Relaxed structures from a DFT study of HfBr4 adsorbed on TiN(111), with a full layer of NH in the places of the next N

They can include metastable forms and reference structures, such as a clean host or a free molecule. Learned potentials proposed many of the starting structures, and made any amorphous part.

A slab (Br4H12HfN48O12Ti48), relaxed in r2SCAN+rVV10 with the first 48 atoms held:
125
Lattice="10.3475 0 0 -5.1737 8.9612 0 0 0 31" pbc="T T F"
O 1.725 0 5
O 6.898 0 5
O -0.862 1.494 5
O 4.311 1.494 5
O 1.725 2.987 5
O 6.898 2.987 5
O -0.862 4.481 5
O 4.311 4.481 5
O -3.449 5.974 5
O 1.725 5.974 5
O -0.862 7.468 5
O 4.311 7.468 5
Ti 3.449 0 5.95
Ti 8.623 0 5.95
Ti 0.862 1.494 5.95
Ti 6.036 1.494 5.95
Ti -1.725 2.987 5.95
Ti 3.449 2.987 5.95
Ti 0.862 4.481 5.95
Ti 6.036 4.481 5.95
Ti -1.725 5.974 5.95
Ti 3.449 5.974 5.95
Ti -4.311 7.468 5.95
Ti 0.862 7.468 5.95
N 0 0 7.17
N 5.174 0 7.17
N 2.587 1.494 7.17
N 7.761 1.494 7.17
N 0 2.987 7.17
N 5.174 2.987 7.17
N -2.587 4.481 7.17
N 2.587 4.481 7.17
N 0 5.974 7.17
N 5.174 5.974 7.17
N -2.587 7.468 7.17
N 2.587 7.468 7.17
Ti 1.725 0 8.389
Ti 6.898 0 8.389
Ti -0.862 1.494 8.389
Ti 4.311 1.494 8.389
Ti 1.725 2.987 8.389
Ti 6.898 2.987 8.389
Ti -0.862 4.481 8.389
Ti 4.311 4.481 8.389
Ti -3.449 5.974 8.389
Ti 1.725 5.974 8.389
Ti -0.862 7.468 8.389
Ti 4.311 7.468 8.389
N 3.453 0 9.612
N 8.627 0 9.611
N 0.86 1.497 9.612
N 6.041 1.492 9.61
N -1.726 2.991 9.61
N 3.448 2.985 9.612
N 0.858 4.485 9.61
N 6.034 4.478 9.61
N -1.727 5.977 9.611
N 3.448 5.972 9.61
N 0.867 7.469 9.61
N 6.034 7.465 9.613
Ti 0.009 0 10.837
Ti 5.188 0.002 10.841
Ti 2.581 1.483 10.833
Ti 7.771 1.495 10.83
Ti -0.005 3.001 10.84
Ti 5.176 2.977 10.828
Ti 2.577 4.479 10.828
Ti 7.754 4.487 10.827
Ti -0.004 5.985 10.83
Ti 5.168 5.963 10.841
Ti -2.592 7.476 10.836
Ti 2.596 7.466 10.828
N -0.859 1.499 12.046
N 4.319 1.487 12.044
N 1.715 2.991 12.043
N 4.306 4.47 12.047
N 6.892 5.974 12.049
N -0.859 7.474 12.045
N 4.314 7.463 12.049
N 6.914 0.002 12.057
N 6.898 2.987 12.055
N -0.869 4.495 12.055
N 1.725 5.974 12.054
N -3.451 8.959 12.065
Ti 3.458 3.003 13.228
Ti 3.476 0.002 13.264
Ti 8.619 0.003 13.26
Ti 0.851 1.515 13.266
Ti 6.038 1.496 13.322
Ti -1.722 2.993 13.3
Ti 0.863 4.484 13.322
Ti 6.036 4.485 13.314
Ti -1.72 5.971 13.255
Ti 3.452 5.976 13.312
Ti 0.866 7.473 13.3
Ti 6.03 7.459 13.284
N 5.181 0.004 14.343
N -0.002 2.997 14.337
N 5.159 2.979 14.348
N 2.587 4.464 14.349
N 5.164 5.957 14.323
N 2.55 1.434 14.421
N 7.78 1.489 14.353
N -2.59 4.497 14.354
N -0.013 5.988 14.35
N -2.631 7.538 14.442
N 2.601 7.473 14.355
N -5.091 8.958 14.441
H 2.899 2.032 15.201
H 9.815 0.051 15.265
H 5.22 6.059 15.348
H -2.267 7.012 15.252
H 7.816 1.484 15.373
H -0.026 2.884 15.358
H 5.085 2.966 15.366
H 2.619 4.404 15.367
H -2.585 4.481 15.372
H -0.045 6.022 15.37
H 2.588 7.465 15.373
H -0.066 8.883 15.363
Hf 1.823 0.11 16.105
Br -0.222 1.436 17.217
Br -1.239 7.844 17.216
Br 3.107 2.177 17.328
Br 5.75 7.046 17.258

A slab (Br4H12HfN48O12Ti48), relaxed in rev-vdW-DF2 with the first 48 atoms held:
125
Lattice="10.362 0 0 -5.181 8.9737 0 0 0 31.0434" pbc="T T F"
O 1.727 0 5.007
O 6.908 0 5.007
O -0.863 1.496 5.007
O 4.317 1.496 5.007
O 1.727 2.991 5.007
O 6.908 2.991 5.007
O -0.863 4.487 5.007
O 4.317 4.487 5.007
O -3.454 5.982 5.007
O 1.727 5.982 5.007
O -0.863 7.479 5.007
O 4.317 7.479 5.007
Ti 3.454 0 5.958
Ti 8.635 0 5.958
Ti 0.863 1.496 5.958
Ti 6.045 1.496 5.958
Ti -1.727 2.991 5.958
Ti 3.454 2.991 5.958
Ti 0.863 4.487 5.958
Ti 6.045 4.487 5.958
Ti -1.727 5.982 5.958
Ti 3.454 5.982 5.958
Ti -4.317 7.479 5.958
Ti 0.863 7.479 5.958
N 0 0 7.18
N 5.181 0 7.18
N 2.591 1.496 7.18
N 7.772 1.496 7.18
N 0 2.991 7.18
N 5.181 2.991 7.18
N -2.591 4.487 7.18
N 2.591 4.487 7.18
N 0 5.982 7.18
N 5.181 5.982 7.18
N -2.591 7.479 7.18
N 2.591 7.479 7.18
Ti 1.727 0 8.401
Ti 6.908 0 8.401
Ti -0.863 1.496 8.401
Ti 4.317 1.496 8.401
Ti 1.727 2.991 8.401
Ti 6.908 2.991 8.401
Ti -0.863 4.487 8.401
Ti 4.317 4.487 8.401
Ti -3.454 5.982 8.401
Ti 1.727 5.982 8.401
Ti -0.863 7.479 8.401
Ti 4.317 7.479 8.401
N 3.458 0 9.625
N 8.639 0 9.624
N 0.862 1.499 9.625
N 6.05 1.494 9.622
N -1.728 2.996 9.623
N 3.453 2.99 9.625
N 0.859 4.491 9.622
N 6.043 4.485 9.623
N -1.729 5.986 9.624
N 3.453 5.98 9.623
N 0.867 7.48 9.623
N 6.043 7.476 9.626
Ti 2.585 1.487 10.848
Ti 7.781 1.498 10.844
Ti 5.185 2.982 10.843
Ti 2.581 4.486 10.843
Ti 7.765 4.494 10.843
Ti -0.003 5.992 10.845
Ti 2.599 7.476 10.842
Ti 0.009 0 10.851
Ti 5.196 0.003 10.855
Ti -0.006 3.005 10.854
Ti 5.175 5.973 10.855
Ti -2.595 7.486 10.852
N 6.924 0.002 12.071
N -0.86 1.501 12.06
N 4.325 1.49 12.059
N 1.717 2.995 12.058
N 6.907 2.991 12.07
N -0.87 4.502 12.071
N 4.312 4.478 12.062
N 1.727 5.982 12.07
N 6.901 5.984 12.065
N -0.861 7.484 12.061
N 4.321 7.473 12.065
N -3.455 8.972 12.081
Ti 3.463 3.007 13.243
Ti 3.478 0.003 13.281
Ti 8.627 0.002 13.272
Ti 0.853 1.518 13.28
Ti 6.045 1.497 13.335
Ti -1.726 2.995 13.31
Ti 0.863 4.487 13.334
Ti 6.044 4.492 13.325
Ti -1.723 5.978 13.274
Ti 3.457 5.984 13.326
Ti 0.865 7.481 13.31
Ti 6.039 7.47 13.302
N 5.188 0.003 14.365
N 2.557 1.44 14.443
N 7.79 1.491 14.377
N -0.002 2.998 14.366
N 5.166 2.984 14.374
N -2.593 4.501 14.38
N 2.591 4.47 14.374
N -0.015 5.996 14.378
N 5.171 5.967 14.35
N 2.604 7.483 14.38
N -2.634 7.548 14.468
N -5.1 8.972 14.468
H 2.901 2.044 15.235
H 9.803 0.069 15.287
H -2.255 7.038 15.293
H 7.836 1.484 15.406
H -0.04 2.886 15.397
H 5.098 2.981 15.402
H 2.617 4.403 15.402
H -2.588 4.483 15.407
H -0.037 6.026 15.407
H 5.232 6.069 15.386
H 2.586 7.48 15.407
H -0.076 8.89 15.396
Hf 1.785 0.124 16.124
Br -0.325 1.389 17.242
Br -1.227 7.945 17.245
Br 5.796 7.03 17.303
Br 2.976 2.246 17.371

A slab (Br4H12HfN48O12Ti48), relaxed in vdW-DF2 with the first 48 atoms held:
125
Lattice="10.6041 0 0 -5.3021 9.1834 0 0 0 31.7688" pbc="T T F"
O 1.768 0 5.124
O 7.069 0 5.124
O -0.883 1.531 5.124
O 4.418 1.531 5.124
O 1.768 3.061 5.124
O 7.069 3.061 5.124
O -0.883 4.592 5.124
O 4.418 4.592 5.124
O -3.535 6.122 5.124
O 1.768 6.122 5.124
O -0.883 7.653 5.124
O 4.418 7.653 5.124
Ti 3.534 0 6.098
Ti 8.837 0 6.098
Ti 0.883 1.531 6.098
Ti 6.186 1.531 6.098
Ti -1.768 3.061 6.098
Ti 3.534 3.061 6.098
Ti 0.883 4.592 6.098
Ti 6.186 4.592 6.098
Ti -1.768 6.122 6.098
Ti 3.534 6.122 6.098
Ti -4.418 7.653 6.098
Ti 0.883 7.653 6.098
N 0 0 7.348
N 5.302 0 7.348
N 2.651 1.531 7.348
N 7.953 1.531 7.348
N 0 3.061 7.348
N 5.302 3.061 7.348
N -2.651 4.592 7.348
N 2.651 4.592 7.348
N 0 6.122 7.348
N 5.302 6.122 7.348
N -2.651 7.653 7.348
N 2.651 7.653 7.348
Ti 1.768 0 8.597
Ti 7.069 0 8.597
Ti -0.883 1.531 8.597
Ti 4.418 1.531 8.597
Ti 1.768 3.061 8.597
Ti 7.069 3.061 8.597
Ti -0.883 4.592 8.597
Ti 4.418 4.592 8.597
Ti -3.535 6.122 8.597
Ti 1.768 6.122 8.597
Ti -0.883 7.653 8.597
Ti 4.418 7.653 8.597
N 3.533 0.001 9.848
N 8.842 0 9.845
N 6.189 1.529 9.846
N -1.766 3.066 9.848
N 0.881 4.595 9.845
N 6.183 4.589 9.845
N -1.77 6.126 9.849
N 3.536 6.119 9.848
N 0.887 7.655 9.845
N 0.882 1.534 9.852
N 3.532 3.058 9.85
N 6.184 7.65 9.852
Ti 0.004 0.001 11.111
Ti 5.302 0.002 11.107
Ti 2.647 1.517 11.109
Ti 7.965 1.53 11.085
Ti 0 3.083 11.117
Ti 5.307 3.053 11.097
Ti 2.637 4.589 11.093
Ti 7.94 4.597 11.092
Ti 0.004 6.134 11.096
Ti 5.303 6.103 11.116
Ti -2.655 7.669 11.109
Ti 2.662 7.656 11.085
N 7.073 0.001 12.332
N -0.886 1.536 12.341
N 4.418 1.518 12.346
N 1.765 3.057 12.35
N 7.073 3.066 12.342
N -0.885 4.605 12.345
N 4.416 4.579 12.344
N 1.771 6.118 12.342
N 4.416 7.648 12.341
N -0.884 7.666 12.344
N 1.772 0.001 12.371
N -3.537 6.128 12.351
Ti 3.564 3.093 13.545
Ti -1.74 6.098 13.546
Ti 3.571 0.003 13.632
Ti 8.825 0.003 13.608
Ti 0.873 1.522 13.615
Ti 6.184 1.542 13.616
Ti -1.764 3.058 13.628
Ti 3.538 6.133 13.629
Ti 0.883 7.647 13.61
Ti 6.176 7.668 13.617
Ti 0.893 4.583 13.669
Ti 6.195 4.607 13.668
N 5.33 0.001 14.685
N 7.954 1.531 14.687
N -0.003 3.068 14.677
N 5.304 3.062 14.668
N -2.648 4.612 14.696
N 2.654 4.572 14.696
N 0.001 6.123 14.667
N 5.298 6.115 14.678
N 2.651 7.652 14.687
N 5.27 9.182 14.679
N 2.606 1.426 14.855
N -2.693 7.755 14.854
H 2.821 2.17 15.532
H -2.488 7.014 15.537
H 10.397 0.005 15.687
H 7.944 1.521 15.709
H 0.029 2.979 15.7
H 5.248 2.996 15.69
H -2.612 4.586 15.717
H 2.695 4.589 15.717
H -0.053 6.186 15.689
H 5.332 6.197 15.701
H 2.637 7.655 15.709
H 0.116 9.169 15.704
Hf 2.476 0.004 16.723
Br 0.669 1.721 17.735
Br 4.238 1.784 17.736
Br 6.039 7.404 17.742
Br -0.996 7.474 17.725
